Relaxed crystal structures

La3ZnGa2 (P-3m1), relaxed in r2SCAN:
{"group": "P-3m1", "cell": {"a": 5.331, "c": 13.072}, "sites": [["La", "2c", 0, 0, 0.249], ["La", "2d", "1/3", "2/3", 0.0814], ["La", "2d", "1/3", "2/3", 0.5817], ["Zn", "2d", "1/3", "2/3", 0.3313], ["Ga", "1a", 0, 0, 0], ["Ga", "1b", 0, 0, 0.5], ["Ga", "2d", "1/3", "2/3", 0.8265]]}

Mg2Ni3Zn (P63/mmc), relaxed in r2SCAN:
{"group": "P6_3/mmc", "cell": {"a": 4.917, "c": 7.669}, "sites": [["Mg", "4f", "1/3", "2/3", 0.0655], ["Ni", "6h", 0.8279, 0.6558, 0.25], ["Zn", "2a", 0, 0, 0]]}
